Relaxed surfaces of Zr2Si3 (Pmmn)

Miller indices refer to the conventional cell with roughly a = 3.7 Å, b = 3.7 Å, c = 49.1 Å. A slab's termination, or an adsorbate's site, needn't be the most stable one. Unless it was free, the lattice is the bulk crystal's, which may come from another functional.

A (001) slab (24 Si and 16 Zr atoms), relaxed in RPBE:
40
Lattice="3.7458 0 0 0 3.775 0 0 0 62.211" pbc="T T F"
Si 2.809 0.944 7.422
Si 0.936 2.831 7.433
Zr 2.809 2.831 9.665
Si 0.936 0.944 10.268
Si 2.809 0.944 11.913
Zr 0.936 2.831 12.696
Si 0.936 0.944 14.838
Si 2.809 2.831 14.838
Zr 2.809 0.944 16.977
Si 0.936 2.831 17.772
Si 2.809 2.831 19.343
Zr 0.936 0.944 19.997
Zr 2.809 2.831 22.116
Si 0.936 0.944 22.779
Si 2.809 0.944 24.364
Zr 0.936 2.831 25.031
Zr 2.809 0.944 27.131
Si 0.936 2.831 27.803
Si 2.809 2.831 29.385
Zr 0.936 0.944 30.057
Zr 2.809 2.831 32.154
Si 0.936 0.944 32.826
Si 2.809 0.944 34.407
Zr 0.936 2.831 35.08
Zr 2.809 0.944 37.18
Si 0.936 2.831 37.847
Si 2.809 2.831 39.432
Zr 0.936 0.944 40.095
Zr 2.809 2.831 42.214
Si 0.936 0.944 42.868
Si 2.809 0.944 44.439
Zr 0.936 2.831 45.234
Si 0.936 0.944 47.373
Si 2.809 2.831 47.373
Zr 2.809 0.944 49.515
Si 0.936 2.831 50.298
Si 2.809 2.831 51.943
Zr 0.936 0.944 52.546
Si 2.809 0.944 54.778
Si 0.936 2.831 54.789

A (001) slab with H added as an adsorbate (1 H, 96 Si and 64 Zr atoms), relaxed in RPBE with the first 80 atoms held:
161
Lattice="0 7.55 0 -7.4915 -3.775 0 0 0 62.211" pbc="T T F"
Si -6.555 -0.944 6.183
Si -2.809 -0.944 6.183
Si -4.682 0.944 6.172
Si -0.936 0.944 6.172
Si -6.555 2.831 6.183
Si -2.809 2.831 6.183
Si -4.682 4.719 6.172
Si -0.936 4.719 6.172
Zr -4.682 -0.944 8.415
Zr -4.682 2.831 8.415
Zr -0.936 2.831 8.415
Zr -0.936 6.606 8.415
Si -6.555 -2.831 9.018
Si -6.555 0.944 9.018
Si -2.809 0.944 9.018
Si -2.809 4.719 9.018
Si -4.682 0.944 10.663
Si -0.936 0.944 10.663
Si -4.682 4.719 10.663
Si -0.936 4.719 10.663
Zr -6.555 -0.944 11.446
Zr -2.809 -0.944 11.446
Zr -6.555 2.831 11.446
Zr -2.809 2.831 11.446
Si -6.555 -2.831 13.588
Si -4.682 -0.944 13.588
Si -6.555 0.944 13.588
Si -2.809 0.944 13.588
Si -4.682 2.831 13.588
Si -0.936 2.831 13.588
Si -2.809 4.719 13.588
Si -0.936 6.606 13.588
Zr -4.682 0.944 15.727
Zr -0.936 0.944 15.727
Zr -4.682 4.719 15.727
Zr -0.936 4.719 15.727
Si -6.555 -0.944 16.522
Si -2.809 -0.944 16.522
Si -6.555 2.831 16.522
Si -2.809 2.831 16.522
Si -4.682 -0.944 18.093
Si -4.682 2.831 18.093
Si -0.936 2.831 18.093
Si -0.936 6.606 18.093
Zr -6.555 -2.831 18.747
Zr -6.555 0.944 18.747
Zr -2.809 0.944 18.747
Zr -2.809 4.719 18.747
Zr -4.682 -0.944 20.866
Zr -4.682 2.831 20.866
Zr -0.936 2.831 20.866
Zr -0.936 6.606 20.866
Si -6.555 -2.831 21.529
Si -6.555 0.944 21.529
Si -2.809 0.944 21.529
Si -2.809 4.719 21.529
Si -4.682 0.944 23.114
Si -0.936 0.944 23.114
Si -4.682 4.719 23.114
Si -0.936 4.719 23.114
Zr -6.555 -0.944 23.781
Zr -2.809 -0.944 23.781
Zr -6.555 2.831 23.781
Zr -2.809 2.831 23.781
Zr -4.682 0.944 25.881
Zr -0.936 0.944 25.881
Zr -4.682 4.719 25.881
Zr -0.936 4.719 25.881
Si -6.555 -0.944 26.553
Si -2.809 -0.944 26.553
Si -6.555 2.831 26.553
Si -2.809 2.831 26.553
Si -4.682 -0.944 28.135
Si -4.682 2.831 28.135
Si -0.936 2.831 28.135
Si -0.936 6.606 28.135
Zr -6.555 -2.831 28.807
Zr -6.555 0.944 28.807
Zr -2.809 0.944 28.807
Zr -2.809 4.719 28.807
Zr -4.682 -0.952 30.906
Zr -4.682 2.823 30.906
Zr -0.936 2.823 30.906
Zr -0.936 6.598 30.906
Si -6.555 -2.84 31.574
Si -6.555 0.935 31.574
Si -2.809 0.935 31.574
Si -2.809 4.71 31.574
Si -4.682 0.932 33.16
Si -0.936 0.932 33.16
Si -4.682 4.707 33.16
Si -0.936 4.707 33.16
Zr -6.555 -0.956 33.827
Zr -2.809 -0.956 33.827
Zr -6.555 2.819 33.827
Zr -2.809 2.819 33.827
Zr -4.682 0.924 35.932
Zr -0.937 0.924 35.933
Zr -4.682 4.699 35.932
Zr -0.936 4.699 35.933
Si -6.555 -0.964 36.594
Si -2.809 -0.964 36.594
Si -6.555 2.811 36.594
Si -2.809 2.811 36.594
Si -4.682 -0.966 38.182
Si -4.682 2.808 38.182
Si -0.936 2.809 38.183
Si -0.936 6.584 38.183
Zr -6.555 -2.855 38.841
Zr -6.555 0.92 38.841
Zr -2.809 0.92 38.841
Zr -2.809 4.695 38.841
Zr -4.682 -0.973 40.961
Zr -4.682 2.802 40.961
Zr -0.936 2.802 40.962
Zr -0.936 6.577 40.962
Si -6.555 -2.861 41.615
Si -6.555 0.914 41.614
Si -2.809 0.914 41.614
Si -2.809 4.689 41.615
Si -4.682 0.911 43.185
Si -0.937 0.911 43.187
Si -4.682 4.686 43.188
Si -0.935 4.686 43.187
Zr -6.555 -0.978 43.986
Zr -2.809 -0.978 43.986
Zr -6.555 2.798 43.986
Zr -2.81 2.798 43.986
Si -6.56 -2.867 46.12
Si -4.682 -0.977 46.125
Si -6.551 0.908 46.123
Si -2.814 0.908 46.123
Si -4.682 2.791 46.125
Si -0.937 2.794 46.126
Si -2.804 4.683 46.12
Si -0.936 6.569 46.126
Zr -4.682 0.905 48.271
Zr -0.942 0.904 48.268
Zr -4.682 4.68 48.261
Zr -0.93 4.679 48.268
Si -6.56 -1.009 49.05
Si -2.804 -1.009 49.05
Si -6.561 2.817 49.048
Si -2.804 2.817 49.048
Si -4.682 -1.031 50.649
Si -4.682 2.836 50.644
Si -0.936 2.79 50.691
Si -0.937 6.565 50.691
Zr -6.517 0.903 51.224
Zr -2.847 0.903 51.224
Zr -6.579 -2.874 51.533
Zr -2.786 4.676 51.533
Si -6.514 -0.816 53.495
Si -2.85 -0.816 53.495
Si -4.682 0.9 53.451
Si -1.169 0.899 53.524
Si -6.516 2.617 53.498
Si -2.848 2.617 53.498
Si -0.704 4.674 53.524
Si -4.682 4.67 53.676
H -4.682 4.669 55.174

A (001) slab with OH added as an adsorbate (1 H, 1 O, 96 Si and 64 Zr atoms), relaxed in RPBE with the first 80 atoms held:
162
Lattice="0 7.55 0 -7.4915 -3.775 0 0 0 62.211" pbc="T T F"
Si -6.555 -0.944 6.183
Si -2.809 -0.944 6.183
Si -4.682 0.944 6.172
Si -0.936 0.944 6.172
Si -6.555 2.831 6.183
Si -2.809 2.831 6.183
Si -4.682 4.719 6.172
Si -0.936 4.719 6.172
Zr -4.682 -0.944 8.415
Zr -4.682 2.831 8.415
Zr -0.936 2.831 8.415
Zr -0.936 6.606 8.415
Si -6.555 -2.831 9.018
Si -6.555 0.944 9.018
Si -2.809 0.944 9.018
Si -2.809 4.719 9.018
Si -4.682 0.944 10.663
Si -0.936 0.944 10.663
Si -4.682 4.719 10.663
Si -0.936 4.719 10.663
Zr -6.555 -0.944 11.446
Zr -2.809 -0.944 11.446
Zr -6.555 2.831 11.446
Zr -2.809 2.831 11.446
Si -6.555 -2.831 13.588
Si -4.682 -0.944 13.588
Si -6.555 0.944 13.588
Si -2.809 0.944 13.588
Si -4.682 2.831 13.588
Si -0.936 2.831 13.588
Si -2.809 4.719 13.588
Si -0.936 6.606 13.588
Zr -4.682 0.944 15.727
Zr -0.936 0.944 15.727
Zr -4.682 4.719 15.727
Zr -0.936 4.719 15.727
Si -6.555 -0.944 16.522
Si -2.809 -0.944 16.522
Si -6.555 2.831 16.522
Si -2.809 2.831 16.522
Si -4.682 -0.944 18.093
Si -4.682 2.831 18.093
Si -0.936 2.831 18.093
Si -0.936 6.606 18.093
Zr -6.555 -2.831 18.747
Zr -6.555 0.944 18.747
Zr -2.809 0.944 18.747
Zr -2.809 4.719 18.747
Zr -4.682 -0.944 20.866
Zr -4.682 2.831 20.866
Zr -0.936 2.831 20.866
Zr -0.936 6.606 20.866
Si -6.555 -2.831 21.529
Si -6.555 0.944 21.529
Si -2.809 0.944 21.529
Si -2.809 4.719 21.529
Si -4.682 0.944 23.114
Si -0.936 0.944 23.114
Si -4.682 4.719 23.114
Si -0.936 4.719 23.114
Zr -6.555 -0.944 23.781
Zr -2.809 -0.944 23.781
Zr -6.555 2.831 23.781
Zr -2.809 2.831 23.781
Zr -4.682 0.944 25.881
Zr -0.936 0.944 25.881
Zr -4.682 4.719 25.881
Zr -0.936 4.719 25.881
Si -6.555 -0.944 26.553
Si -2.809 -0.944 26.553
Si -6.555 2.831 26.553
Si -2.809 2.831 26.553
Si -4.682 -0.944 28.135
Si -4.682 2.831 28.135
Si -0.936 2.831 28.135
Si -0.936 6.606 28.135
Zr -6.555 -2.831 28.807
Zr -6.555 0.944 28.807
Zr -2.809 0.944 28.807
Zr -2.809 4.719 28.807
Zr -4.682 -0.944 30.906
Zr -4.682 2.831 30.906
Zr -0.936 2.831 30.906
Zr -0.936 6.606 30.906
Si -6.555 -2.831 31.573
Si -6.555 0.944 31.573
Si -2.809 0.944 31.573
Si -2.809 4.719 31.573
Si -4.682 0.944 33.159
Si -0.936 0.944 33.159
Si -4.682 4.719 33.159
Si -0.936 4.719 33.159
Zr -6.555 -0.944 33.826
Zr -2.809 -0.944 33.826
Zr -6.555 2.831 33.826
Zr -2.809 2.831 33.826
Zr -4.682 0.944 35.931
Zr -0.936 0.944 35.931
Zr -4.682 4.719 35.931
Zr -0.936 4.719 35.931
Si -6.555 -0.944 36.593
Si -2.809 -0.943 36.593
Si -6.555 2.832 36.593
Si -2.809 2.831 36.593
Si -4.682 -0.943 38.181
Si -4.682 2.831 38.181
Si -0.937 2.832 38.181
Si -0.936 6.606 38.181
Zr -6.555 -2.831 38.84
Zr -6.555 0.944 38.84
Zr -2.809 0.944 38.84
Zr -2.81 4.719 38.84
Zr -4.682 -0.943 40.961
Zr -4.682 2.832 40.96
Zr -0.936 2.831 40.959
Zr -0.937 6.607 40.96
Si -6.555 -2.831 41.613
Si -6.555 0.944 41.613
Si -2.809 0.944 41.613
Si -2.809 4.719 41.612
Si -4.682 0.945 43.185
Si -0.937 0.944 43.185
Si -4.681 4.719 43.185
Si -0.936 4.719 43.183
Zr -6.555 -0.942 43.984
Zr -2.809 -0.944 43.984
Zr -6.554 2.831 43.984
Zr -2.809 2.832 43.984
Si -6.555 -2.831 46.116
Si -4.681 -0.943 46.122
Si -6.558 0.945 46.12
Si -2.814 0.945 46.117
Si -4.682 2.832 46.122
Si -0.936 2.833 46.122
Si -2.809 4.719 46.121
Si -0.937 6.605 46.124
Zr -4.686 0.945 48.265
Zr -0.938 0.946 48.259
Zr -4.677 4.72 48.266
Zr -0.934 4.72 48.272
Si -2.819 -0.929 49.046
Si -2.809 2.814 49.044
Si -6.55 2.866 49.031
Si -6.557 -0.972 49.053
Si -4.682 2.857 50.645
Si -0.933 6.663 50.622
Si -4.699 -0.957 50.669
Si -0.934 2.788 50.671
Zr -6.582 0.976 51.207
Zr -2.757 4.715 51.26
Zr -2.856 0.934 51.417
Zr -6.552 -2.831 51.563
Si -2.524 -1.041 53.437
Si -4.901 0.99 53.414
Si -4.427 4.361 53.442
Si -0.861 4.681 53.428
Si -6.601 -0.754 53.474
Si -2.599 2.833 53.505
Si -6.554 2.709 53.624
Si -1.096 0.882 53.989
O -3.767 -1.823 54.623
H -4.486 -1.166 54.829

A (001) slab with OH added as an adsorbate (1 H, 1 O, 96 Si and 64 Zr atoms), relaxed in RPBE with the first 80 atoms held:
162
Lattice="0 7.55 0 -7.4915 -3.775 0 0 0 62.211" pbc="T T F"
Si -6.555 -0.944 6.183
Si -2.809 -0.944 6.183
Si -4.682 0.944 6.172
Si -0.936 0.944 6.172
Si -6.555 2.831 6.183
Si -2.809 2.831 6.183
Si -4.682 4.719 6.172
Si -0.936 4.719 6.172
Zr -4.682 -0.944 8.415
Zr -4.682 2.831 8.415
Zr -0.936 2.831 8.415
Zr -0.936 6.606 8.415
Si -6.555 -2.831 9.018
Si -6.555 0.944 9.018
Si -2.809 0.944 9.018
Si -2.809 4.719 9.018
Si -4.682 0.944 10.663
Si -0.936 0.944 10.663
Si -4.682 4.719 10.663
Si -0.936 4.719 10.663
Zr -6.555 -0.944 11.446
Zr -2.809 -0.944 11.446
Zr -6.555 2.831 11.446
Zr -2.809 2.831 11.446
Si -6.555 -2.831 13.588
Si -4.682 -0.944 13.588
Si -6.555 0.944 13.588
Si -2.809 0.944 13.588
Si -4.682 2.831 13.588
Si -0.936 2.831 13.588
Si -2.809 4.719 13.588
Si -0.936 6.606 13.588
Zr -4.682 0.944 15.727
Zr -0.936 0.944 15.727
Zr -4.682 4.719 15.727
Zr -0.936 4.719 15.727
Si -6.555 -0.944 16.522
Si -2.809 -0.944 16.522
Si -6.555 2.831 16.522
Si -2.809 2.831 16.522
Si -4.682 -0.944 18.093
Si -4.682 2.831 18.093
Si -0.936 2.831 18.093
Si -0.936 6.606 18.093
Zr -6.555 -2.831 18.747
Zr -6.555 0.944 18.747
Zr -2.809 0.944 18.747
Zr -2.809 4.719 18.747
Zr -4.682 -0.944 20.866
Zr -4.682 2.831 20.866
Zr -0.936 2.831 20.866
Zr -0.936 6.606 20.866
Si -6.555 -2.831 21.529
Si -6.555 0.944 21.529
Si -2.809 0.944 21.529
Si -2.809 4.719 21.529
Si -4.682 0.944 23.114
Si -0.936 0.944 23.114
Si -4.682 4.719 23.114
Si -0.936 4.719 23.114
Zr -6.555 -0.944 23.781
Zr -2.809 -0.944 23.781
Zr -6.555 2.831 23.781
Zr -2.809 2.831 23.781
Zr -4.682 0.944 25.881
Zr -0.936 0.944 25.881
Zr -4.682 4.719 25.881
Zr -0.936 4.719 25.881
Si -6.555 -0.944 26.553
Si -2.809 -0.944 26.553
Si -6.555 2.831 26.553
Si -2.809 2.831 26.553
Si -4.682 -0.944 28.135
Si -4.682 2.831 28.135
Si -0.936 2.831 28.135
Si -0.936 6.606 28.135
Zr -6.555 -2.831 28.807
Zr -6.555 0.944 28.807
Zr -2.809 0.944 28.807
Zr -2.809 4.719 28.807
Zr -4.682 -0.943 30.906
Zr -4.682 2.832 30.906
Zr -0.936 2.832 30.906
Zr -0.936 6.607 30.906
Si -6.555 -2.831 31.573
Si -6.555 0.944 31.573
Si -2.809 0.944 31.573
Si -2.809 4.719 31.573
Si -4.682 0.944 33.159
Si -0.936 0.944 33.159
Si -4.682 4.719 33.159
Si -0.936 4.719 33.159
Zr -6.555 -0.943 33.826
Zr -2.809 -0.943 33.826
Zr -6.555 2.832 33.826
Zr -2.809 2.832 33.826
Zr -4.682 0.945 35.931
Zr -0.937 0.945 35.931
Zr -4.682 4.719 35.931
Zr -0.936 4.72 35.931
Si -6.555 -0.943 36.593
Si -2.809 -0.943 36.593
Si -6.555 2.832 36.593
Si -2.809 2.832 36.593
Si -4.682 -0.943 38.181
Si -4.682 2.832 38.181
Si -0.936 2.832 38.181
Si -0.936 6.607 38.181
Zr -6.555 -2.83 38.84
Zr -6.555 0.945 38.84
Zr -2.809 0.945 38.84
Zr -2.809 4.72 38.84
Zr -4.682 -0.943 40.961
Zr -4.682 2.832 40.96
Zr -0.937 2.832 40.96
Zr -0.936 6.607 40.96
Si -6.555 -2.83 41.612
Si -6.555 0.945 41.612
Si -2.809 0.945 41.612
Si -2.809 4.72 41.612
Si -4.682 0.944 43.185
Si -0.937 0.944 43.185
Si -4.682 4.718 43.185
Si -0.936 4.719 43.185
Zr -6.556 -0.944 43.982
Zr -2.808 -0.944 43.982
Zr -6.555 2.833 43.981
Zr -2.809 2.833 43.981
Si -6.556 -2.828 46.12
Si -4.682 -0.942 46.122
Si -6.551 0.946 46.126
Si -2.814 0.946 46.125
Si -4.682 2.829 46.12
Si -0.936 2.832 46.121
Si -2.808 4.722 46.12
Si -0.937 6.607 46.121
Zr -4.682 0.941 48.26
Zr -0.938 0.938 48.265
Zr -4.682 4.714 48.259
Zr -0.935 4.713 48.265
Si -6.537 -0.961 49.055
Si -2.828 -0.961 49.055
Si -6.527 2.844 49.053
Si -2.838 2.844 49.053
Si -0.954 2.808 50.603
Si -0.919 6.583 50.602
Si -4.682 -1.022 50.722
Si -4.682 2.873 50.746
Zr -6.557 0.909 51.279
Zr -2.807 0.908 51.276
Zr -6.645 -2.844 51.399
Zr -2.719 4.707 51.398
Si -6.647 2.77 53.415
Si -2.721 2.769 53.412
Si -1.092 1.032 53.492
Si -0.782 4.804 53.491
Si -6.795 -0.889 53.603
Si -2.563 -0.89 53.603
Si -4.684 1.499 53.577
Si -4.672 -0.583 54.715
O -4.594 -0.851 56.366
H -5.448 -0.831 56.827

A (001) slab (96 Si and 64 Zr atoms), relaxed in RPBE with the first 80 atoms held:
160
Lattice="0 7.55 0 -7.4915 -3.775 0 0 0 62.211" pbc="T T F"
Si -6.555 -0.944 6.183
Si -2.809 -0.944 6.183
Si -4.682 0.944 6.172
Si -0.936 0.944 6.172
Si -6.555 2.831 6.183
Si -2.809 2.831 6.183
Si -4.682 4.719 6.172
Si -0.936 4.719 6.172
Zr -4.682 -0.944 8.415
Zr -4.682 2.831 8.415
Zr -0.936 2.831 8.415
Zr -0.936 6.606 8.415
Si -6.555 -2.831 9.018
Si -6.555 0.944 9.018
Si -2.809 0.944 9.018
Si -2.809 4.719 9.018
Si -4.682 0.944 10.663
Si -0.936 0.944 10.663
Si -4.682 4.719 10.663
Si -0.936 4.719 10.663
Zr -6.555 -0.944 11.446
Zr -2.809 -0.944 11.446
Zr -6.555 2.831 11.446
Zr -2.809 2.831 11.446
Si -6.555 -2.831 13.588
Si -4.682 -0.944 13.588
Si -6.555 0.944 13.588
Si -2.809 0.944 13.588
Si -4.682 2.831 13.588
Si -0.936 2.831 13.588
Si -2.809 4.719 13.588
Si -0.936 6.606 13.588
Zr -4.682 0.944 15.727
Zr -0.936 0.944 15.727
Zr -4.682 4.719 15.727
Zr -0.936 4.719 15.727
Si -6.555 -0.944 16.522
Si -2.809 -0.944 16.522
Si -6.555 2.831 16.522
Si -2.809 2.831 16.522
Si -4.682 -0.944 18.093
Si -4.682 2.831 18.093
Si -0.936 2.831 18.093
Si -0.936 6.606 18.093
Zr -6.555 -2.831 18.747
Zr -6.555 0.944 18.747
Zr -2.809 0.944 18.747
Zr -2.809 4.719 18.747
Zr -4.682 -0.944 20.866
Zr -4.682 2.831 20.866
Zr -0.936 2.831 20.866
Zr -0.936 6.606 20.866
Si -6.555 -2.831 21.529
Si -6.555 0.944 21.529
Si -2.809 0.944 21.529
Si -2.809 4.719 21.529
Si -4.682 0.944 23.114
Si -0.936 0.944 23.114
Si -4.682 4.719 23.114
Si -0.936 4.719 23.114
Zr -6.555 -0.944 23.781
Zr -2.809 -0.944 23.781
Zr -6.555 2.831 23.781
Zr -2.809 2.831 23.781
Zr -4.682 0.944 25.881
Zr -0.936 0.944 25.881
Zr -4.682 4.719 25.881
Zr -0.936 4.719 25.881
Si -6.555 -0.944 26.553
Si -2.809 -0.944 26.553
Si -6.555 2.831 26.553
Si -2.809 2.831 26.553
Si -4.682 -0.944 28.135
Si -4.682 2.831 28.135
Si -0.936 2.831 28.135
Si -0.936 6.606 28.135
Zr -6.555 -2.831 28.807
Zr -6.555 0.944 28.807
Zr -2.809 0.944 28.807
Zr -2.809 4.719 28.807
Zr -4.679 -0.94 30.906
Zr -4.679 2.835 30.906
Zr -0.934 2.835 30.906
Zr -0.934 6.61 30.906
Si -6.552 -2.827 31.574
Si -6.552 0.948 31.574
Si -2.806 0.948 31.574
Si -2.806 4.723 31.574
Si -4.679 0.949 33.159
Si -0.933 0.949 33.159
Si -4.678 4.724 33.159
Si -0.933 4.724 33.159
Zr -6.551 -0.938 33.826
Zr -2.805 -0.938 33.826
Zr -6.551 2.837 33.826
Zr -2.805 2.837 33.826
Zr -4.676 0.953 35.931
Zr -0.93 0.953 35.931
Zr -4.676 4.728 35.931
Zr -0.93 4.728 35.931
Si -6.549 -0.935 36.594
Si -2.803 -0.934 36.594
Si -6.549 2.841 36.594
Si -2.803 2.841 36.594
Si -4.676 -0.933 38.181
Si -4.676 2.841 38.181
Si -0.93 2.842 38.18
Si -0.93 6.616 38.18
Zr -6.548 -2.82 38.839
Zr -6.548 0.955 38.84
Zr -2.802 0.954 38.839
Zr -2.803 4.73 38.839
Zr -4.675 -0.93 40.959
Zr -4.674 2.844 40.959
Zr -0.929 2.845 40.959
Zr -0.929 6.619 40.959
Si -6.547 -2.818 41.613
Si -6.547 0.957 41.614
Si -2.802 0.957 41.614
Si -2.802 4.732 41.613
Si -4.675 0.958 43.186
Si -0.929 0.958 43.186
Si -4.674 4.733 43.186
Si -0.929 4.733 43.184
Zr -6.548 -0.929 43.982
Zr -2.802 -0.929 43.983
Zr -6.548 2.846 43.983
Zr -2.802 2.846 43.983
Si -6.544 -2.816 46.115
Si -4.674 -0.927 46.121
Si -6.549 0.959 46.119
Si -2.806 0.959 46.118
Si -4.674 2.848 46.122
Si -0.928 2.848 46.122
Si -2.798 4.734 46.119
Si -0.928 6.623 46.122
Zr -4.674 0.96 48.267
Zr -0.93 0.96 48.261
Zr -4.67 4.735 48.262
Zr -0.926 4.735 48.266
Si -6.545 -0.961 49.049
Si -2.801 2.841 49.05
Si -2.801 -0.92 49.052
Si -6.546 2.882 49.051
Si -4.681 -0.963 50.681
Si -0.918 2.8 50.668
Si -4.682 2.883 50.68
Si -0.919 6.669 50.678
Zr -6.556 0.959 51.17
Zr -2.849 0.961 51.342
Zr -2.744 4.733 51.258
Zr -6.546 -2.814 51.583
Si -4.838 0.967 53.419
Si -0.835 4.732 53.399
Si -2.748 -0.973 53.471
Si -6.551 -0.722 53.54
Si -6.56 2.645 53.533
Si -2.76 2.892 53.472
Si -4.363 4.741 53.64
Si -1.232 0.962 53.837

A (001) slab with H added as an adsorbate (1 H, 96 Si and 64 Zr atoms), relaxed in RPBE with the first 80 atoms held:
161
Lattice="0 7.55 0 -7.4915 -3.775 0 0 0 62.211" pbc="T T F"
Si -6.555 -0.944 6.183
Si -2.809 -0.944 6.183
Si -4.682 0.944 6.172
Si -0.936 0.944 6.172
Si -6.555 2.831 6.183
Si -2.809 2.831 6.183
Si -4.682 4.719 6.172
Si -0.936 4.719 6.172
Zr -4.682 -0.944 8.415
Zr -4.682 2.831 8.415
Zr -0.936 2.831 8.415
Zr -0.936 6.606 8.415
Si -6.555 -2.831 9.018
Si -6.555 0.944 9.018
Si -2.809 0.944 9.018
Si -2.809 4.719 9.018
Si -4.682 0.944 10.663
Si -0.936 0.944 10.663
Si -4.682 4.719 10.663
Si -0.936 4.719 10.663
Zr -6.555 -0.944 11.446
Zr -2.809 -0.944 11.446
Zr -6.555 2.831 11.446
Zr -2.809 2.831 11.446
Si -6.555 -2.831 13.588
Si -4.682 -0.944 13.588
Si -6.555 0.944 13.588
Si -2.809 0.944 13.588
Si -4.682 2.831 13.588
Si -0.936 2.831 13.588
Si -2.809 4.719 13.588
Si -0.936 6.606 13.588
Zr -4.682 0.944 15.727
Zr -0.936 0.944 15.727
Zr -4.682 4.719 15.727
Zr -0.936 4.719 15.727
Si -6.555 -0.944 16.522
Si -2.809 -0.944 16.522
Si -6.555 2.831 16.522
Si -2.809 2.831 16.522
Si -4.682 -0.944 18.093
Si -4.682 2.831 18.093
Si -0.936 2.831 18.093
Si -0.936 6.606 18.093
Zr -6.555 -2.831 18.747
Zr -6.555 0.944 18.747
Zr -2.809 0.944 18.747
Zr -2.809 4.719 18.747
Zr -4.682 -0.944 20.866
Zr -4.682 2.831 20.866
Zr -0.936 2.831 20.866
Zr -0.936 6.606 20.866
Si -6.555 -2.831 21.529
Si -6.555 0.944 21.529
Si -2.809 0.944 21.529
Si -2.809 4.719 21.529
Si -4.682 0.944 23.114
Si -0.936 0.944 23.114
Si -4.682 4.719 23.114
Si -0.936 4.719 23.114
Zr -6.555 -0.944 23.781
Zr -2.809 -0.944 23.781
Zr -6.555 2.831 23.781
Zr -2.809 2.831 23.781
Zr -4.682 0.944 25.881
Zr -0.936 0.944 25.881
Zr -4.682 4.719 25.881
Zr -0.936 4.719 25.881
Si -6.555 -0.944 26.553
Si -2.809 -0.944 26.553
Si -6.555 2.831 26.553
Si -2.809 2.831 26.553
Si -4.682 -0.944 28.135
Si -4.682 2.831 28.135
Si -0.936 2.831 28.135
Si -0.936 6.606 28.135
Zr -6.555 -2.831 28.807
Zr -6.555 0.944 28.807
Zr -2.809 0.944 28.807
Zr -2.809 4.719 28.807
Zr -4.677 -0.942 30.908
Zr -4.677 2.833 30.908
Zr -0.931 2.833 30.907
Zr -0.931 6.608 30.907
Si -6.549 -2.83 31.578
Si -6.549 0.945 31.578
Si -2.803 0.945 31.578
Si -2.803 4.72 31.578
Si -4.674 0.946 33.156
Si -0.928 0.946 33.156
Si -4.674 4.721 33.156
Si -0.928 4.721 33.156
Zr -6.546 -0.941 33.827
Zr -2.8 -0.941 33.827
Zr -6.546 2.834 33.827
Zr -2.8 2.834 33.827
Zr -4.668 0.948 35.932
Zr -0.922 0.948 35.932
Zr -4.668 4.724 35.932
Zr -0.922 4.723 35.932
Si -6.54 -0.939 36.596
Si -2.794 -0.939 36.596
Si -6.54 2.836 36.597
Si -2.794 2.836 36.596
Si -4.665 -0.938 38.179
Si -4.665 2.837 38.179
Si -0.919 2.837 38.179
Si -0.919 6.612 38.18
Zr -6.537 -2.825 38.842
Zr -6.537 0.95 38.841
Zr -2.791 0.95 38.842
Zr -2.791 4.725 38.841
Zr -4.66 -0.935 40.965
Zr -4.66 2.84 40.965
Zr -0.914 2.839 40.965
Zr -0.914 6.615 40.966
Si -6.533 -2.823 41.61
Si -6.532 0.952 41.609
Si -2.787 0.953 41.611
Si -2.787 4.727 41.609
Si -4.659 0.954 43.181
Si -0.913 0.952 43.182
Si -4.657 4.728 43.18
Si -0.912 4.728 43.18
Zr -6.53 -0.935 43.978
Zr -2.786 -0.934 43.983
Zr -6.529 2.839 43.982
Zr -2.784 2.841 43.982
Si -6.525 -2.82 46.117
Si -4.655 -0.933 46.121
Si -6.528 0.95 46.122
Si -2.782 0.956 46.119
Si -4.659 2.841 46.125
Si -0.909 2.841 46.119
Si -2.781 4.733 46.123
Si -0.906 6.61 46.119
Zr -4.659 0.946 48.274
Zr -0.898 0.95 48.259
Zr -4.648 4.731 48.276
Zr -0.909 4.721 48.268
Si -2.788 -0.914 49.006
Si -2.784 2.815 49.041
Si -6.511 2.857 49.015
Si -6.527 -0.949 49.066
Si -0.891 6.662 50.549
Si -4.656 -0.931 50.647
Si -0.894 2.816 50.666
Si -4.646 2.863 50.665
Zr -2.737 4.737 51.219
Zr -6.536 0.963 51.291
Zr -6.515 -2.811 51.438
Zr -2.802 0.936 51.396
Si -0.846 6.872 53.226
Si -6.481 -0.86 53.433
Si -2.674 2.911 53.402
Si -0.862 4.479 53.426
Si -3.179 -1.088 53.517
Si -4.709 0.759 53.512
Si -4.458 4.494 53.486
Si -0.762 1.555 54.3
H -4.75 1.329 54.901
